Relaxed crystal structures

SrZnB2O5 (C2), relaxed in HSE06:
{"group": "C2", "cell": {"a": 6.206, "b": 9.101, "c": 3.882, "beta": 98.05}, "sites": [["Sr", "2a", 0, 0, 0], ["Zn", "2b", 0, 0.4189, 0.5], ["B", "4c", 0.1788, 0.7061, 0.3712], ["O", "2b", 0, 0.7713, 0.5], ["O", "4c", 0.2007, 0.2952, 0.8053], ["O", "4c", 0.227, 0.5615, 0.4195]]}

SrZnF4 (I41/a), relaxed in HSE06:
{"group": "I4_1/a", "origin": 2, "cell": {"a": 5.481, "c": 11.746}, "sites": [["Sr", "4a", 0, 0.25, 0.125], ["Zn", "4b", 0, 0.25, 0.625], ["F", "16f", 0.1603, -0.0067, 0.7083]]}

Sr2Cu2MgO2S2 (I4/mmm), relaxed in HSE06:
{"group": "I4/mmm", "cell": {"a": 4.007, "c": 17.664}, "sites": [["Sr", "4e", 0, 0, 0.4091], ["Cu", "4d", 0, 0.5, 0.25], ["Mg", "2a", 0, 0, 0], ["O", "4c", 0, 0.5, 0], ["S", "4e", 0, 0, 0.1719]]}

Sr2Zn3As2O2 (I4/mmm), relaxed in HSE06:
{"group": "I4/mmm", "cell": {"a": 4.093, "c": 19.038}, "sites": [["Sr", "4e", 0, 0, 0.4159], ["Zn", "2a", 0, 0, 0], ["Zn", "4d", 0, 0.5, 0.25], ["As", "4e", 0, 0, 0.169], ["O", "4c", 0, 0.5, 0]]}
